Relaxed point defects in Tl2CuAsO4 (P21)

Each is one defect in a periodic cell, named by the atoms that it adds and removes. Nearby atoms may have rearranged, and its site needn't be the most stable one. Unless it was free, the lattice is the bulk crystal's, which may come from another functional.

One Cu vacancy (As8Cu7O32Tl16, net moment 1 μB), relaxed in r2SCAN:
63
Lattice="0 -10.4875 0 4.9329 5.2438 8.6614 -7.6305 -15.7313 8.4702" pbc="T T T"
O -0.49 -8.453 0.901
O -0.146 -3.126 1.041
Tl 0.809 -0.162 1.455
O -1.597 -6.109 1.845
As -1.573 -13.267 1.877
As -1.641 -7.842 1.966
O -1.42 -13.508 3.536
O -1.344 -8.259 3.562
Tl -2.437 -15.758 4.306
Tl -2.283 -10.629 4.259
Tl 1.073 -2.74 4.292
Tl 1.064 -7.857 4.394
O -0.003 -5.514 4.977
O 0.117 -11.075 5.138
O 0.18 -8.721 6.562
As 0.308 -5.246 6.608
O -5.883 -13.956 6.737
As 0.315 -10.4 6.677
O -5.87 -19.22 6.774
O 0.432 -3.528 6.85
O -4.472 -16.33 6.886
O -4.469 -11.112 6.853
O 1.851 -5.88 6.94
Tl -2.108 -13.162 7.085
Tl -2.169 -8.036 7.137
Tl 4.038 -2.7 7.109
Tl 4.073 2.495 7.179
O 1.883 -0.301 7.268
O -0.94 -5.795 7.595
O -0.876 -10.991 7.73
Cu -5.072 -18.94 8.435
Cu -5.09 -13.698 8.402
Cu 1.162 -3.217 8.517
Cu -3.925 -16.323 8.628
Cu -3.87 -11.093 8.579
Cu 2.367 -5.96 8.684
Cu 2.424 -0.122 9.022
O -1.732 -13.679 9.566
O -1.716 -8.346 9.685
O 2.072 -8.892 9.841
Tl -6.608 -21.169 10
O -4.51 -13.735 10.134
Tl -0.477 -5.405 10.061
O -4.508 -18.985 10.176
O -3.09 -11.368 10.243
Tl -0.515 -10.504 10.174
O 1.694 -3.044 10.241
O -3.161 -16.578 10.305
O 3.031 -6.331 10.354
As -2.984 -13.079 10.52
As -3.017 -18.281 10.601
O -2.781 -18.52 12.247
O -2.721 -13.322 12.162
Tl -3.771 -21.002 12.808
Tl -3.817 -15.66 12.801
Tl -0.249 -13.111 12.902
Tl -0.311 -7.794 12.919
O -1.366 -15.944 13.539
O -1.309 -10.698 13.5
As -1.055 -10.428 15.137
As -1.066 -15.683 15.172
O -2.321 -11 16.089
O -2.299 -16.272 16.161

One interstitial H atom (As8Cu8HO32Tl16, charge +1), loosely relaxed in r2SCAN:
65
Lattice="0 10.4875 0 -4.9329 5.2438 -8.6614 -7.6305 5.2438 8.4702" pbc="T T T"
O -5.269 12.554 -7.651
O -5.341 7.313 -7.604
Tl -4.092 10.274 -7.177
As -6.621 7.901 -6.661
As -6.501 13.158 -6.656
O -6.337 7.709 -5.007
O -6.188 12.957 -5.009
Tl -3.815 7.698 -4.553
Tl -7.374 15.743 -4.529
Tl -7.259 10.511 -4.421
Tl -3.778 13.261 -4.305
O -4.637 10.366 -3.891
O -4.911 5.249 -3.756
As -4.356 10.503 -2.253
As -4.679 5.403 -2.091
O -10.777 12.245 -1.924
O -10.845 17.5 -1.86
O -9.297 9.888 -1.831
O -2.784 10.032 -1.812
O -9.321 15.211 -1.761
O -3.232 4.58 -1.704
O -4.426 7.095 -1.727
O -4.67 12.088 -1.686
Tl -7.691 7.224 -1.581
Tl -7.223 13.057 -1.646
Tl -0.852 2.461 -1.473
Tl -0.884 7.701 -1.522
H -5.196 8.544 -1.502
O -5.496 9.491 -1.364
O -6.018 15.365 -1.187
Cu -10.051 12.505 -0.233
Cu -8.785 9.921 -0.071
Cu -10.232 17.805 -0.12
Cu -2.635 4.603 0.03
Cu -3.641 7.21 -0.043
Cu -2.374 9.948 -0.01
Cu -3.842 12.393 -0.047
Cu -8.847 15.143 0.012
O -6.892 7.249 0.859
O -6.729 12.528 0.88
Tl -11.642 10.313 1.239
Tl -5.486 5.168 1.375
Tl -5.455 10.341 1.424
O -9.515 12.506 1.523
O -8.054 9.65 1.619
O -9.638 17.853 1.622
O -1.831 4.363 1.687
O -3.11 7.229 1.702
O -1.698 9.624 1.69
O -3.21 12.426 1.67
O -8.046 14.843 1.656
As -8.04 7.929 1.901
As -7.957 13.119 1.891
O -7.679 7.689 3.533
O -7.647 12.834 3.526
Tl -8.681 15.739 4.145
Tl -5.209 7.84 4.194
Tl -8.649 10.479 4.197
Tl -5.207 13.146 4.191
O -6.167 5.067 4.789
O -6.162 10.316 4.826
As -5.91 5.282 6.445
As -5.958 10.54 6.486
O -7.204 9.883 7.417
O -7.171 15.147 7.395

One interstitial H atom (As8Cu8HO32Tl16, charge -1), loosely relaxed in r2SCAN:
65
Lattice="0 10.4875 0 -4.9329 5.2438 -8.6614 -7.6305 5.2438 8.4702" pbc="T T T"
O -5.337 12.486 -7.702
O -5.276 7.355 -7.593
As -6.555 13.111 -6.704
As -6.553 7.915 -6.629
O -6.239 12.871 -5.063
O -6.29 7.668 -4.979
Tl -7.355 15.73 -4.457
Tl -7.342 10.514 -4.402
Tl -3.836 7.892 -4.293
Tl -3.796 13.119 -4.33
O -4.853 5.057 -3.743
O -4.862 10.323 -3.742
As -4.638 5.28 -2.083
As -4.607 10.529 -2.083
O -9.233 15.392 -1.975
Tl -7.16 13.005 -1.918
O -10.88 17.581 -1.924
O -4.56 6.989 -1.769
O -9.366 9.902 -1.777
O -10.872 12.218 -1.791
O -4.401 12.227 -1.778
O -3.113 4.623 -1.664
O -3.109 9.78 -1.714
Tl -7.212 7.719 -1.603
Tl -0.898 7.683 -1.528
O -5.932 15.148 -1.174
O -5.901 9.967 -1.145
H -8.609 13.372 -0.457
Cu -8.784 15.077 -0.151
Cu -10.094 17.791 -0.236
Cu -3.79 7.236 -0.086
Cu -9.939 12.44 -0.111
Cu -3.672 12.462 -0.091
Cu -2.523 9.841 0.024
Cu -8.802 9.938 -0.027
Cu -2.56 4.654 0.09
O -6.749 7.268 0.897
O -6.605 12.619 1.175
Tl -11.596 15.545 1.218
Tl -5.516 5.01 1.327
Tl -11.644 10.365 1.265
Tl -5.432 10.393 1.391
O -9.544 17.803 1.526
O -3.181 7.222 1.645
O -8.014 9.618 1.637
O -1.722 9.585 1.68
O -3.138 12.455 1.663
O -8.162 14.871 1.681
O -1.759 4.382 1.751
O -9.446 12.332 1.757
As -7.972 7.892 1.887
As -7.97 13.171 2.01
O -7.68 7.614 3.527
O -7.71 13.039 3.694
Tl -8.751 10.576 4.095
Tl -5.23 13.166 4.183
Tl -8.72 15.719 4.181
Tl -5.266 7.847 4.267
O -6.241 10.383 4.747
O -6.215 5.107 4.844
As -5.907 10.628 6.388
As -5.989 5.281 6.512
Tl -8.449 7.775 7.011
O -7.083 9.91 7.381
O -7.25 15.098 7.429

One interstitial H atom (As8Cu8HO32Tl16, atomic moments summing to 0.8 μB), relaxed in r2SCAN:
65
Lattice="0 10.4875 0 -4.9329 5.2438 -8.6614 -7.6305 5.2438 8.4702" pbc="T T T"
O -5.265 7.31 -7.629
O -5.346 12.528 -7.627
Tl -4.104 5.015 -7.181
As -6.531 7.899 -6.664
As -6.596 13.115 -6.644
O -6.272 7.657 -5.013
O -6.305 12.866 -5
Tl -7.308 10.463 -4.401
Tl -7.38 15.758 -4.418
Tl -3.822 7.834 -4.307
Tl -3.828 13.142 -4.339
O -4.82 10.27 -3.753
O -4.894 5.026 -3.71
As -4.634 5.262 -2.058
As -4.545 10.51 -2.104
O -10.893 17.611 -1.956
O -9.19 15.493 -1.932
O -4.56 6.976 -1.757
O -9.377 9.907 -1.775
O -10.898 12.207 -1.782
O -4.376 12.222 -1.836
O -3.084 4.634 -1.684
O -3.042 9.794 -1.703
Tl -7.071 12.881 -1.67
Tl -7.141 7.772 -1.619
Tl -0.931 7.65 -1.489
O -5.835 9.97 -1.144
O -5.884 15.114 -1.1
H -9.016 13.608 -0.457
Cu -10.092 17.859 -0.279
Cu -3.787 7.239 -0.08
Cu -10.107 12.479 -0.083
Cu -3.644 12.479 -0.148
Cu -8.763 15.195 -0.131
Cu -8.814 9.911 -0.033
Cu -2.517 4.656 0.062
Cu -2.512 9.85 0.056
O -6.725 7.248 0.884
O -6.737 12.553 0.941
Tl -11.645 15.608 1.292
Tl -5.431 5.063 1.388
Tl -5.404 10.388 1.383
O -9.509 17.751 1.464
O -8.016 9.597 1.619
O -3.127 12.473 1.611
O -8.107 14.866 1.625
O -1.712 4.371 1.717
O -3.21 7.222 1.664
O -1.76 9.59 1.739
O -9.502 12.399 1.698
As -7.956 7.873 1.865
As -7.976 13.155 1.926
O -7.687 7.599 3.51
O -7.633 12.972 3.575
Tl -8.693 10.543 4.103
Tl -5.186 13.198 4.208
Tl -8.72 15.71 4.174
Tl -5.251 7.835 4.267
O -6.202 10.345 4.779
O -6.238 5.084 4.856
As -5.892 10.648 6.411
As -6.008 5.264 6.52
Tl -8.46 7.809 6.977
O -7.034 9.922 7.431
O -7.257 15.081 7.449
